Relaxed structures: amorphous SiO2/HfO2 with an oxide layer of 50% Li and 50% Tm

Each slab has the added oxide between SiO2 below and HfO2 above. Learned potentials melted, quenched and relaxed it. DFT then relaxed only its middle, for up to 12 steps.

A slab (Hf24Li4O104Si24Tm4), relaxed in r2SCAN:
160
Lattice="10.5 0 0 0 10.5 0 0 0 28" pbc="T T F"
O 8.595 2.858 5.118
O 0.786 3.398 5.294
O 10.207 0.818 5.382
O 5.875 2.416 5.439
O 2.65 5.409 5.456
O 3.262 2.797 5.593
Si 10.053 2.413 5.72
O 3.583 8.041 5.666
O 1.741 9.798 5.658
O 4.184 0.282 5.878
Si 7.246 3.088 6.019
Si 2.167 3.931 5.997
Si 4.482 1.883 6.123
O 9.866 8.601 6.076
O 5.073 6.066 6.23
Si 0.245 10.005 6.192
O 7.181 4.684 6.301
Si 3.532 6.531 6.27
O 7.477 7.368 6.268
Si 3.209 9.513 6.253
Si 6.567 6.095 6.804
Si 8.673 8.107 7.1
O 10.048 2.59 7.33
O 7.49 2.323 7.428
O 2.063 4.099 7.632
O 4.572 2.184 7.712
O 2.935 6.519 7.79
O 0.291 10.341 7.782
O 3.147 9.309 7.856
O 8.343 9.506 7.895
Si 8.811 2.454 8.35
O 6.499 6.269 8.425
O 8.938 7.068 8.369
Si 2.335 5.307 8.702
Si 9.527 10.202 8.792
Si 4.258 1.643 9.119
O 8.88 3.863 9.104
O 2.615 1.721 9.202
O 4.805 0.153 9.29
O 8.968 1.158 9.27
Si 7.617 6.882 9.421
Si 3.635 9.542 9.415
O 1.105 5.829 9.706
Li 10.335 7.547 9.834
O 3.331 4.673 9.886
O 9.945 9.273 9.99
O 4.909 2.609 10.196
O 6.958 8.093 10.237
O 4.333 8.308 10.178
O 8.216 5.904 10.543
O 2.535 10.138 10.515
Si 8.62 4.354 10.596
Si 2.051 1.233 10.651
Si 3.875 3.575 11
O 7.449 3.453 11.149
O 0.593 1.246 11.247
Si 5.661 8.382 11.212
Si 0.742 5.519 11.323
O 10.111 4.287 11.355
Li 0.064 9.966 11.5
O 2.723 2.503 11.578
O 10.487 6.893 11.776
O 5.927 9.858 11.863
O 4.906 4.045 12.162
O 1.946 5.154 12.313
O 5.316 7.312 12.33
Si 6.425 3.397 12.432
O 6.47 1.809 12.74
Tm 0.447 2.669 12.967
Tm 3.364 7.071 13.119
O 10.028 9.061 13.101
Si 6.291 0.265 13.168
Si 10.209 7.426 13.368
O 7.119 4.335 13.488
O 3.142 8.964 13.827
O 7.686 10.071 13.831
O 9.927 1.118 13.898
O 8.881 6.867 14.111
O 1.065 7.022 14.116
Si 9.326 10.179 14.121
O 5.21 0.268 14.32
O 10.065 4.2 14.273
O 1.843 2.846 14.563
Tm 1.605 5.033 14.814
O 3.642 5.964 14.882
Hf 8.221 4.727 15.075
Tm 7.567 8.118 15.399
Hf 3.901 9.73 15.391
O 9.503 9.495 15.585
O 6.783 6.116 15.759
O 5.501 8.429 15.754
O 2.023 0.32 16.044
O 7.227 3.211 15.987
Hf 1.294 2.268 16.379
Hf 4.911 6.465 16.375
O 3.24 8.129 16.689
O 1.656 4.308 16.837
O 4.549 0.926 16.91
O 9.28 5.008 16.855
O 10.196 1.175 17.066
O 4.634 4.335 17.094
Hf 0.608 9.771 17.062
Hf 5.992 2.427 17.277
O 0.219 7.849 17.394
O 7.621 8.15 17.538
O 7.137 0.663 17.625
Li 0.664 5.954 17.688
Li 6.148 9.472 17.799
O 2.258 2.319 18.162
Hf 3.15 4.222 18.381
O 4.816 6.712 18.465
Hf 3.523 0.744 18.613
Hf 8.75 1.172 18.552
Hf 8.834 4.323 18.605
Hf 3.145 7.858 18.631
Hf 9.148 7.902 18.598
O 2.042 9.774 18.568
O 7.423 2.925 18.694
O 2.273 6.049 18.727
O 9.757 9.833 18.936
O 4.661 2.587 19.067
O 10.013 2.829 19.063
O 4.674 9.61 19.106
O 9.79 6.083 19.174
O 3.517 0.955 20.724
O 8.768 0.961 20.718
O 3.514 4.459 20.722
O 8.762 4.461 20.72
O 3.516 7.959 20.725
O 8.765 7.952 20.722
O 0.793 0.954 20.92
O 6.045 0.955 20.911
O 0.791 4.455 20.925
O 6.041 4.455 20.912
O 0.793 7.949 20.923
O 6.043 7.956 20.913
Hf 4.927 2.704 21.203
Hf 10.179 2.704 21.206
Hf 4.927 6.205 21.202
Hf 10.177 6.202 21.212
Hf 4.927 9.706 21.206
Hf 10.18 9.702 21.205
Hf 2.264 0.953 22.31
Hf 7.514 0.955 22.302
Hf 2.265 4.453 22.311
Hf 7.511 4.454 22.303
Hf 2.265 7.951 22.312
Hf 7.512 7.954 22.304
O 1.116 2.703 22.736
O 3.558 2.704 22.676
O 6.364 2.705 22.729
O 8.806 2.707 22.675
O 1.118 6.202 22.743
O 3.561 6.205 22.679
O 6.365 6.205 22.728
O 8.806 6.204 22.683
O 1.116 9.701 22.735
O 3.558 9.707 22.682
O 6.366 9.706 22.73
O 8.806 9.708 22.672

A slab (Hf24Li4O104Si24Tm4), relaxed in r2SCAN:
160
Lattice="10.5 0 0 0 10.5 0 0 0 28" pbc="T T F"
O 2.804 2.815 5.242
O 8.186 3.61 5.223
O 5.684 2.677 5.39
O 4.209 0.537 5.453
O 9.304 6.249 5.48
O 7.726 0.898 5.607
O 0.268 4.088 5.563
O 0.856 7.983 5.665
Si 4.201 2.12 5.815
Si 7.235 2.443 5.898
Si 9.264 4.665 5.897
O 8.827 8.846 5.906
O 6.186 9.282 5.886
O 3.549 8.567 5.973
Si 1.425 3.113 6.134
Si 9.853 7.605 6.216
Si 4.667 9.713 6.274
Si 7.643 9.903 6.299
O 0.707 1.694 6.528
Si 2.077 8.446 6.648
O 1.689 9.894 7.253
O 4.124 2.274 7.421
O 7.365 2.613 7.52
O 1.978 3.761 7.519
O 8.797 4.752 7.451
Si 0.971 0.713 7.81
O 10.065 7.369 7.842
O 2.145 7.383 7.881
O 4.688 10.034 7.862
O 7.71 10.076 7.91
Si 2.926 2.761 8.388
Si 7.881 3.848 8.438
O 10.11 0.345 8.573
O 1.993 1.491 8.818
Si 0.854 7.152 8.846
O 6.729 4.649 9.153
O 7.162 7.854 9.157
Si 7.442 9.4 9.345
O 1.031 5.723 9.538
Si 4.682 10.34 9.477
O 8.933 3.279 9.576
O 3.057 3.695 9.746
O 0.573 8.433 9.837
Si 10.28 9.886 9.947
O 4.106 1.267 9.952
O 6.192 10.167 10.036
Tm 7.372 6.23 10.333
O 3.727 9.226 10.295
O 8.737 9.63 10.342
Si 1.862 4.669 10.457
O 0.755 3.507 10.851
Si 9.612 3.779 10.938
Li 4.378 4.835 10.891
O 0.603 0.265 11.025
Tm 2.426 1.338 11.266
O 9.258 5.335 11.295
O 5.537 6.071 11.433
O 2.669 5.309 11.626
Si 3.615 9.094 11.922
O 9.123 2.852 12.195
O 7.484 7.338 12.338
O 3.724 0.111 12.526
O 2.257 8.424 12.475
Si 5.912 7.058 12.637
O 4.922 8.368 12.625
Li 10.014 0.476 12.668
Li 2.443 6.541 12.934
Tm 9.254 6.562 13.251
O 9.713 9.313 13.603
Si 9.384 3.39 13.727
O 1.277 0.579 13.763
O 0.479 3.819 13.823
O 7.028 9.759 13.921
O 8.568 4.719 14.105
O 5.772 6.395 14.109
O 0.732 6.921 14.155
Hf 1.284 9.076 14.272
O 3.091 2.768 14.412
Tm 5.051 10.168 14.412
Si 8.374 9.237 14.538
O 9.354 2.028 14.623
O 3.233 5.789 14.634
Hf 1.219 2.234 14.892
O 5.416 1.645 14.977
O 8.445 7.65 15.004
O 3.199 8.855 15.03
Si 4.741 5.793 15.198
Si 4.405 2.791 15.377
O 5.179 4.247 15.485
Hf 1.425 5.654 15.586
Li 7.691 4.812 15.752
O 8.514 9.908 16.077
O 0.566 9.086 16.236
O 1.126 3.792 16.38
O 0.412 1.255 16.499
Hf 8.866 1.353 16.612
O 5.013 6.71 16.554
O 5.33 9.673 16.602
O 8.206 3.232 16.674
O 3.744 2.556 16.877
O 10.496 6.366 16.925
O 2.514 6.606 16.974
Hf 8.973 7.763 17.007
Hf 3.589 8.458 16.985
O 2.829 10.493 17.025
O 7.774 6.146 17.153
Si 3.337 1.322 17.822
O 7.235 1.298 18.046
Hf 0.897 10.162 17.953
Hf 6.221 6.66 18.242
O 7.391 8.425 18.195
Hf 0.643 3.235 18.294
Hf 6.195 10.065 18.328
Hf 7.517 3.403 18.503
Hf 1.208 6.763 18.541
O 2.143 8.578 18.463
O 9.82 1.251 18.624
O 1.925 1.577 18.596
O 6.032 4.714 18.709
O 4.847 8.262 18.734
O 10.117 8.305 18.698
O 4.603 0.977 18.756
O 9.407 4.284 18.765
O 1.534 4.813 18.901
O 3.015 2.997 20.384
O 8.266 3.005 20.387
O 3.02 6.503 20.383
O 8.268 6.502 20.389
O 3.018 10.008 20.387
O 8.27 10.002 20.388
O 0.293 3.003 20.584
O 5.544 3 20.581
O 0.296 6.501 20.577
O 5.546 6.503 20.585
O 0.295 10.002 20.585
O 5.548 10.003 20.578
Hf 4.429 1.251 20.871
Hf 9.681 1.252 20.871
Hf 4.433 4.751 20.867
Hf 9.68 4.752 20.872
Hf 4.434 8.253 20.869
Hf 9.682 8.251 20.872
Hf 1.767 3.001 21.971
Hf 7.014 3.001 21.971
Hf 1.768 6.5 21.966
Hf 7.018 6.501 21.974
Hf 1.768 10.001 21.973
Hf 7.017 10.002 21.971
O 3.061 1.253 22.347
O 8.309 1.254 22.342
O 3.062 4.751 22.337
O 8.311 4.753 22.347
O 3.062 8.253 22.339
O 8.312 8.252 22.345
O 0.619 1.252 22.399
O 5.868 1.251 22.398
O 0.621 4.754 22.397
O 5.87 4.751 22.396
O 0.621 8.249 22.398
O 5.871 8.255 22.399

A slab (Hf24Li4O104Si24Tm4), relaxed in r2SCAN:
160
Lattice="10.5 0 0 0 10.5 0 0 0 28" pbc="T T F"
O 7.322 1.73 5.133
O 6.641 9.567 5.212
O 9.236 10.458 5.241
O 7.495 7.1 5.398
O 0.609 8.67 5.357
O 7.77 4.581 5.45
O 1.306 0.767 5.601
Si 7.697 0.242 5.685
O 10.034 6.24 5.664
O 4.83 7.526 5.8
O 2.22 6.694 5.858
Si 6.352 8.117 5.944
Si 0.179 10.134 5.896
Si 7.357 3.101 6.039
Si 8.454 5.959 6.04
O 3.028 2.708 6.071
O 4.219 4.967 6.16
Si 0.727 7.261 6.158
Si 3.73 6.478 6.424
O 5.844 3.1 6.656
Si 1.938 1.7 6.773
Si 4.263 3.494 6.827
O 8.655 2.882 6.967
O 7.672 0.173 7.319
O 6.643 8.289 7.527
O 0.143 10.117 7.526
O 0.671 2.4 7.574
O 8.443 6.073 7.674
O 0.541 7.594 7.758
O 2.887 0.908 7.859
O 3.634 6.554 8.022
Si 9.725 2.888 8.155
Si 7.491 9.409 8.328
O 3.903 3.24 8.419
Si 0.024 8.908 8.607
O 10.012 4.357 8.79
O 8.925 8.895 8.944
Si 3.739 1.725 8.977
Si 8.985 5.613 9.141
O 5.25 1.205 9.168
O 9.18 1.868 9.271
Si 3.703 6.43 9.661
O 6.746 9.756 9.72
O 7.619 5.144 9.866
O 0.727 8.988 10.037
O 5.258 6.276 10.062
O 9.828 6.602 10.075
O 3.185 7.935 10.179
Si 6.036 0.537 10.41
O 2.969 1.52 10.379
Li 0.889 5.215 10.373
O 2.768 5.434 10.479
Si 8.842 1.662 10.845
Si 6.684 6.091 10.81
O 7.221 1.434 11.026
Si 1.929 8.415 11.011
O 7.346 7.495 11.179
Tm 9.125 8.442 11.313
O 9.666 0.384 11.379
O 4.905 0.214 11.56
O 9.219 3.051 11.578
Si 3.323 0.625 11.701
O 2.334 9.777 11.793
O 1.093 7.468 12.061
O 6.548 5.231 12.175
O 0.408 4.869 12.379
Li 3.315 5.354 12.434
O 2.72 1.374 12.948
Si 9.939 3.593 12.933
Tm 0.609 0.421 13.098
Si 0.767 6.253 13.195
O 9.236 9.208 13.31
Si 5.726 5.585 13.504
O 5.008 7.019 13.479
O 0.23 2.374 13.6
Li 3.587 2.781 13.697
O 4.609 4.409 13.662
O 8.917 4.229 13.97
O 2.086 5.967 14.069
O 10.067 6.723 14.147
O 0.875 9.647 14.807
O 4.705 1.881 14.93
O 6.628 5.525 14.909
O 3.606 9.766 14.968
Hf 9.666 8.587 15.107
Tm 4.961 8.121 15.248
Si 4.453 0.498 15.65
Tm 5.444 3.746 15.625
Hf 8.65 5.106 15.704
Li 7.647 1.093 15.792
O 5.919 10.269 15.925
O 7.516 3.115 16.099
Hf 2.014 5.8 16.169
O 0.245 4.762 16.3
O 9.013 10.163 16.269
O 3.487 4.47 16.358
O 8.659 7.111 16.366
O 3.19 7.528 16.456
Hf 1.987 9.469 16.496
O 0.573 7.904 16.747
O 3.557 0.62 17.003
O 5.597 7.983 17.265
O 0.958 0.507 17.421
O 8.668 4.606 17.719
O 5.631 3.829 17.766
O 7.466 1.111 17.935
Hf 6.418 9.793 17.937
Hf 9.531 0.377 18.098
Hf 7.434 3.14 18.129
O 1.988 5.416 18.168
Hf 9.562 7.629 18.194
Hf 0.272 4.184 18.323
O 1.901 2.821 18.416
Hf 3.655 4.088 18.444
Hf 3.97 7.747 18.471
O 8.009 8.942 18.475
O 2.526 9.213 18.471
Hf 2.623 0.932 18.831
O 9.677 2.385 18.841
O 4.444 5.883 19.049
O 4.225 2.199 19.102
O 10.127 5.969 19.082
O 10.303 9.318 19.053
O 4.885 9.479 19.11
O 1.021 0.604 20.675
O 6.27 0.604 20.665
O 1.02 4.102 20.672
O 6.268 4.107 20.665
O 1.021 7.608 20.671
O 6.269 7.603 20.663
O 3.742 0.608 20.858
O 8.995 0.605 20.865
O 3.739 4.105 20.857
O 8.993 4.106 20.864
O 3.743 7.605 20.864
O 8.992 7.608 20.859
Hf 4.858 2.357 21.144
Hf 4.856 5.854 21.146
Hf 10.106 5.858 21.15
Hf 4.859 9.357 21.144
Hf 10.11 2.356 21.157
Hf 10.111 9.355 21.155
Hf 7.519 7.604 22.25
Hf 2.277 0.604 22.256
Hf 7.522 0.604 22.251
Hf 2.272 4.103 22.254
Hf 7.52 4.105 22.251
Hf 2.272 7.605 22.255
O 0.978 2.356 22.632
O 6.226 2.358 22.618
O 0.975 5.859 22.623
O 6.222 5.856 22.622
O 0.98 9.354 22.63
O 6.227 9.356 22.619
O 3.422 2.355 22.674
O 8.667 2.355 22.677
O 3.417 5.851 22.675
O 8.665 5.858 22.674
O 3.423 9.358 22.674
O 8.668 9.353 22.678

A slab (Hf24Li4O104Si24Tm4), relaxed in r2SCAN:
160
Lattice="10.5 0 0 0 10.5 0 0 0 28" pbc="T T F"
O 2.17 0.05 5.103
O 4.675 0.869 5.128
O 9.89 1.242 5.062
O 7.197 1.579 5.305
O 4.207 8.718 5.464
O 5.341 3.475 5.583
Si 3.661 10.243 5.733
Si 0.76 0.581 5.755
Si 5.706 1.906 5.848
O 4.379 6.017 5.842
O 2.787 3.875 5.944
Si 8.631 1.666 6.055
Si 4.265 4.461 6.297
Si 4.683 7.5 6.455
O 0.191 9.733 6.462
O 8.65 3.185 6.644
O 0.354 4.46 6.613
O 1.183 1.843 6.681
O 6.298 7.531 6.716
Si 1.56 3.396 6.892
O 8.454 5.859 7.019
Si 9.352 4.511 7.248
O 8.646 0.603 7.298
O 3.704 10.429 7.358
O 5.608 1.663 7.465
Si 7.62 7.162 7.603
O 8.622 8.437 7.6
Si 9.533 9.768 7.605
O 3.813 7.754 7.811
O 4.452 4.374 7.921
Si 4.726 0.668 8.388
O 2.054 3.38 8.437
O 9.582 4.357 8.844
O 6.953 6.514 8.886
O 10.256 10.014 9.005
Si 3.246 4.29 9.074
O 5.576 10.006 9.227
Si 3.329 7.41 9.28
O 3.786 1.337 9.488
O 2.929 5.828 9.459
O 2.051 8.35 9.507
O 0.094 6.855 10.018
Si 9.838 5.405 10.167
Si 0.053 0.194 10.42
O 1.223 1.347 10.383
O 4.457 7.804 10.377
O 3.285 3.489 10.522
Si 7.005 6.484 10.491
Si 2.781 1.858 10.641
Si 5.586 9.025 10.553
Si 1.113 7.935 10.779
O 6.927 8.111 10.77
Li 5.61 3.482 10.888
O 8.465 5.854 10.902
O 9.189 0.746 11.047
O 6.601 1.755 11.089
O 6.065 5.344 11.082
O 0.173 4.576 11.296
O 0.575 9.424 11.338
Si 8.005 1.552 11.82
O 2.015 7.299 11.916
Li 2.228 5.445 11.984
O 5.151 9.637 11.966
O 3.119 1.31 12.099
O 8.665 3.033 12.095
Si 9.947 3.926 12.654
O 5.31 3.4 12.764
Tm 5.256 1.173 12.903
Tm 7.09 4.796 13.041
Tm 4.015 7.802 13.02
O 0.697 3.041 13.215
O 3.681 5.616 13.175
O 7.566 0.905 13.265
O 6.433 6.753 13.292
Tm 1.527 0.235 13.447
O 9.175 4.923 13.602
Si 4.348 4.287 13.774
O 2.925 9.355 13.914
O 10.08 10.422 14.049
O 3.177 3.246 14.185
O 8.057 8.447 14.425
Si 1.621 3.166 14.595
Si 6.761 7.525 14.652
Hf 8.363 10.286 14.839
O 5.522 4.676 14.851
O 5.375 8.392 14.909
O 5.241 1.078 14.988
Li 4.212 9.945 15.116
O 1.393 1.684 15.231
O 1.179 4.438 15.421
O 6.929 6.754 16.104
O 6.892 10.116 16.626
O 9.361 10.402 16.667
O 6.793 3.022 16.795
O 9.476 3.131 16.829
Hf 5.533 1.387 16.948
O 4.293 3.199 16.865
Hf 5.679 4.813 16.907
O 4.503 6.596 16.94
Hf 0.236 1.401 17.027
O 9.943 6.515 17.023
O 4.329 9.983 16.955
Hf 5.64 8.372 17.084
Hf 0.303 4.717 17.201
Li 0.353 8.334 17.497
O 1.474 0.097 17.682
O 1.341 2.839 17.874
O 7.208 5.044 18.24
O 2.012 5.143 18.19
O 2.07 8.145 18.153
Hf 8.152 3.079 18.367
Hf 8.527 6.67 18.401
O 7.173 8.251 18.375
Hf 8.234 10.117 18.374
Hf 3.151 3.263 18.471
Hf 3.245 6.643 18.492
Hf 3.057 9.91 18.482
O 7.013 1.288 18.57
O 4.128 1.381 18.779
O 9.586 1.354 18.847
O 4.506 4.832 18.901
O 9.624 4.781 18.948
O 4.536 8.347 18.935
O 9.604 8.453 18.926
O 3.235 3.108 20.56
O 8.486 3.102 20.556
O 3.228 6.617 20.564
O 8.48 6.612 20.557
O 3.226 10.115 20.561
O 8.476 10.112 20.555
O 0.513 3.109 20.749
O 5.763 3.11 20.748
O 0.506 6.611 20.756
O 5.755 6.612 20.758
O 0.504 10.113 20.755
O 5.754 10.111 20.757
Hf 4.641 1.362 21.044
Hf 9.892 1.361 21.041
Hf 4.646 4.859 21.045
Hf 9.897 4.857 21.04
Hf 4.639 8.363 21.049
Hf 9.891 8.362 21.042
Hf 1.979 3.109 22.143
Hf 7.23 3.107 22.14
Hf 1.977 6.612 22.146
Hf 7.229 6.609 22.142
Hf 1.975 10.113 22.146
Hf 7.227 10.11 22.142
O 3.27 1.362 22.518
O 8.52 1.356 22.515
O 3.273 4.861 22.514
O 8.524 4.856 22.508
O 3.268 8.367 22.522
O 8.52 8.362 22.512
O 0.827 1.365 22.57
O 6.079 1.363 22.57
O 0.833 4.859 22.569
O 6.085 4.858 22.57
O 0.827 8.362 22.569
O 6.08 8.361 22.572

A slab (Hf24Li4O104Si24Tm4), relaxed in r2SCAN:
160
Lattice="10.5 0 0 0 10.5 0 0 0 28" pbc="T T F"
O 2.688 8.373 5.11
O 5.634 8.903 5.149
O 8.114 7.74 5.207
O 8.917 5.226 5.442
O 0.233 7.231 5.431
O 9.83 2.774 5.654
O 2.514 5.866 5.78
Si 4.132 8.754 5.812
O 1.936 1.716 5.93
O 7.098 3.295 5.858
Si 9.237 6.753 5.87
Si 1.753 7.309 5.957
Si 7.04 8.724 5.954
O 4.581 2.198 6.119
O 4.945 4.82 6.1
Si 8.638 3.799 6.155
O 7.721 10.191 6.173
O 3.812 10.216 6.419
O 10.269 0.332 6.526
Si 0.407 1.832 6.481
Si 5.612 3.394 6.524
Si 3.354 1.25 6.631
Si 3.883 5.871 6.675
O 4.424 7.41 6.7
Si 8.854 0.055 7.285
O 9.16 6.843 7.493
O 6.888 8.104 7.475
O 1.863 7.658 7.577
O 8.757 3.938 7.782
O 0.353 2.418 8.02
O 8.46 1.379 8.135
O 5.71 3.415 8.128
O 3.043 1.366 8.199
O 3.432 5.638 8.23
Si 8.254 7.881 8.347
O 9.001 9.326 8.33
Si 9.342 2.672 8.613
Si 2.546 6.866 8.855
O 3.55 7.951 9.635
Si 5.7 3.096 9.735
Si 3.137 1.429 9.788
O 7.7 7.324 9.762
Li 5.536 6.788 9.941
O 4.104 2.693 10.149
O 1.641 6.434 10.064
O 3.839 0.042 10.214
O 9.614 2.641 10.203
O 9.71 5.817 10.161
O 5.843 4.637 10.342
O 6.753 2.178 10.406
O 1.684 1.512 10.494
O 1.268 3.991 10.585
Si 3.602 9.1 10.835
Si 0.629 5.47 10.875
Si 0.545 2.564 11.014
Si 8.64 6.705 10.983
Li 3.222 3.897 11.389
O 4.93 8.687 11.684
O 9.175 7.976 11.783
Si 6.327 4.99 11.872
O 7.769 5.716 11.88
O 2.395 9.18 11.924
O 5.272 6.221 11.996
Li 7.444 2.295 12.18
O 0.467 5.646 12.421
O 0.224 2.461 12.568
Si 4.829 7.524 12.816
O 6.327 3.839 12.95
O 2.942 3.699 13.122
O 3.23 7.136 13.179
Si 9.66 8.59 13.219
O 9.643 10.167 13.237
Si 2.181 8.427 13.38
O 0.657 8.033 13.508
Tm 1.072 4.174 13.813
O 8.342 2.518 14.249
O 5.402 7.798 14.245
O 8.768 7.975 14.417
Tm 10.042 1.301 14.452
O 2.656 9.01 14.801
Tm 3.697 3.418 15.039
Hf 7.112 3.867 14.962
O 1.403 2.32 15.128
O 8.361 5.458 15.056
O 5.053 5.094 15.196
O 2.255 5.327 15.251
Hf 3.954 6.693 15.365
O 5.629 2.481 15.554
Si 8.852 6.88 15.601
Li 3.838 10.258 15.599
O 10.319 6.846 16.377
O 10.468 0.383 16.58
O 7.906 7.448 16.831
O 5.037 7.556 16.823
O 2.599 0.312 16.946
O 7.708 3.391 16.909
O 0.068 3.739 16.946
O 5.223 10.491 16.928
O 7.752 0.062 17.006
O 2.56 7.109 17.006
Tm 1.321 9.01 16.977
O 2.754 3.607 17.072
Hf 6.526 1.703 17.236
Hf 1.254 1.968 17.225
Hf 1.317 5.349 17.221
Hf 6.437 8.906 17.44
O 10.22 8.87 18.404
Hf 9.192 0.163 18.454
O 5.012 2.051 18.497
Hf 9.044 3.74 18.462
O 4.949 5.434 18.493
Hf 3.827 0.174 18.555
Hf 9.069 7.094 18.581
Hf 3.929 7.184 18.58
O 10.241 1.909 18.652
Hf 3.951 3.792 18.675
O 10.334 5.534 18.651
O 5.076 8.919 18.941
O 2.516 8.982 18.893
O 2.479 1.867 19.013
O 7.73 1.868 18.973
O 2.446 5.396 18.985
O 7.865 5.419 19.006
O 7.736 8.868 19.021
O 3.638 3.673 20.65
O 3.644 7.165 20.65
O 8.893 7.168 20.649
O 3.643 0.163 20.652
O 8.892 0.165 20.651
O 8.889 3.665 20.652
O 1.116 0.167 20.847
O 6.366 0.165 20.843
O 1.113 3.666 20.847
O 6.363 3.666 20.846
O 1.119 7.168 20.841
O 6.368 7.168 20.849
Hf 2.229 1.917 21.136
Hf 7.48 1.917 21.136
Hf 2.232 5.417 21.134
Hf 7.48 5.417 21.135
Hf 2.235 8.918 21.136
Hf 7.484 8.917 21.137
Hf 4.9 0.165 22.234
Hf 10.147 0.164 22.235
Hf 4.892 3.667 22.233
Hf 10.143 3.665 22.236
Hf 4.897 7.166 22.235
Hf 10.15 7.166 22.231
O 3.603 1.922 22.605
O 8.852 1.917 22.609
O 3.6 5.42 22.61
O 8.853 5.419 22.606
O 3.608 8.916 22.61
O 8.859 8.918 22.609
O 0.793 1.915 22.663
O 6.043 1.915 22.659
O 0.793 5.417 22.657
O 6.042 5.415 22.66
O 0.799 8.915 22.659
O 6.049 8.918 22.661

A slab (Hf24Li4O104Si24Tm4), relaxed in r2SCAN:
160
Lattice="10.5 0 0 0 10.5 0 0 0 28" pbc="T T F"
O 8.064 9.692 5.129
O 6.904 7.275 5.37
O 8.141 2.042 5.57
O 1.685 6.778 5.64
O 9.667 7.594 5.644
O 1.143 9.414 5.634
O 4.306 6.373 5.766
Si 8.178 8.204 5.834
O 1.596 1.596 5.947
O 2.412 4.269 6.008
Si 8.206 0.493 6.123
Si 0.683 7.931 6.168
O 10.346 3.455 6.322
Si 2.838 5.842 6.293
Si 5.647 7.048 6.422
Si 0.858 0.258 6.516
O 9.749 0.4 6.638
Si 1.409 3.101 6.581
Si 8.802 3.103 6.647
O 8.108 4.556 6.822
O 6.993 0.261 7.218
O 5.395 8.51 7.151
O 7.948 8.412 7.455
O 6.148 6.028 7.57
O 0.767 7.976 7.798
O 2.857 6.079 7.887
Si 6.639 9.309 7.887
O 8.52 2.298 8.043
O 1.36 10.481 8.038
Si 7.375 5.182 8.139
O 1.627 2.932 8.168
O 4.378 4.11 8.78
Si 0.899 9.18 8.889
O 6.852 3.969 9.073
Si 3.413 5.324 9.186
O 7.932 6.377 9.301
O 9.885 9.4 9.284
O 6.507 8.842 9.441
O 6.003 1.808 9.482
Si 7.602 2.296 9.458
Si 2.109 2.911 9.68
O 3.454 2.053 9.832
Si 4.878 2.909 9.819
O 8.13 0.694 9.972
O 1.985 8.93 10.044
O 2.233 4.548 10.082
O 4.086 6.48 10.066
Si 7.364 7.643 10.176
Si 9.078 10.047 10.507
O 1.106 2.38 10.86
O 8.206 2.97 10.868
O 8.416 8.54 11.088
O 4.942 3.493 11.328
Si 4.691 7.081 11.408
O 6.329 7.094 11.384
Si 2.54 9.221 11.532
Li 0.89 4.573 11.628
O 4.054 8.559 11.669
O 10.119 10.311 11.679
O 2.524 0.296 11.943
Si 1.734 1.686 12.227
Si 8.155 3.519 12.349
O 9.487 4.502 12.49
O 1.682 8.352 12.574
O 4.339 6.104 12.678
O 2.699 2.832 12.898
O 6.851 4.305 12.918
Tm 9.999 8.721 13.071
Hf 4.397 3.862 13.178
O 0.534 1.569 13.323
O 0.992 5.847 13.252
O 8.415 2.334 13.478
Si 10.002 5.467 13.726
O 8.976 6.765 13.761
Tm 6.809 6.297 13.866
Si 9.554 1.274 13.995
Tm 2.666 6.931 14.006
O 8.886 10.309 14.041
O 4.993 2.813 14.745
Li 7.04 3.132 14.949
O 3.613 5.134 14.89
O 5.598 7.701 14.865
O 0.67 8.771 14.884
Li 1.47 2.089 15.111
O 10.026 4.679 15.124
O 2.65 0.489 15.275
O 9.976 1.627 15.524
O 6.606 4.955 15.473
Li 7.754 0.003 15.598
O 3.094 8.448 15.586
Si 1.891 9.602 15.552
Tm 4.819 1.304 16.32
Hf 4.869 4.708 16.362
O 6.935 1.951 16.55
Hf 4.926 8.234 16.608
O 6.028 9.889 16.754
O 0.954 6.591 16.927
O 1.284 3.016 16.968
O 1.097 9.833 17.021
O 8.967 9.951 17.021
Hf 10.349 4.721 17.073
O 5.541 6.474 17.285
O 8.917 6.236 17.368
Hf 10.009 8.156 17.408
Hf 10.02 1.344 17.492
O 4.527 3.046 17.47
O 9.133 3.272 17.731
O 3.305 5.027 17.95
O 3.346 1.025 18.064
O 3.339 8.254 18.187
Hf 7.222 2.693 18.379
Hf 2.621 3.036 18.399
Hf 2.185 6.531 18.511
Hf 7.21 6.538 18.505
Hf 7.356 9.966 18.481
Hf 2.329 9.982 18.622
O 8.566 1.131 18.847
O 8.543 8.224 18.752
O 6.554 4.625 18.882
O 0.922 1.14 18.979
O 6.064 1.103 19.011
O 0.921 4.79 18.952
O 0.793 8.219 18.992
O 6.088 8.276 18.951
O 2.064 2.946 20.614
O 7.32 2.942 20.622
O 2.068 6.441 20.614
O 7.319 6.436 20.619
O 2.064 9.939 20.613
O 7.314 9.945 20.621
O 4.789 2.942 20.807
O 10.04 2.946 20.818
O 4.792 6.442 20.816
O 10.041 6.445 20.811
O 4.788 9.944 20.816
O 10.034 9.942 20.805
Hf 0.65 1.192 21.094
Hf 5.904 1.194 21.105
Hf 0.655 4.696 21.099
Hf 5.906 4.691 21.102
Hf 0.654 8.195 21.096
Hf 5.902 8.193 21.102
Hf 3.316 2.941 22.198
Hf 8.568 2.943 22.209
Hf 3.316 6.441 22.202
Hf 8.569 6.442 22.204
Hf 3.313 9.942 22.2
Hf 8.568 9.941 22.202
O 2.017 1.192 22.567
O 4.459 1.196 22.626
O 7.27 1.196 22.581
O 9.712 1.188 22.622
O 2.019 4.697 22.576
O 4.461 4.688 22.621
O 7.271 4.692 22.58
O 9.714 4.697 22.627
O 2.021 8.194 22.571
O 4.462 8.191 22.626
O 7.273 8.191 22.572
O 9.715 8.194 22.624
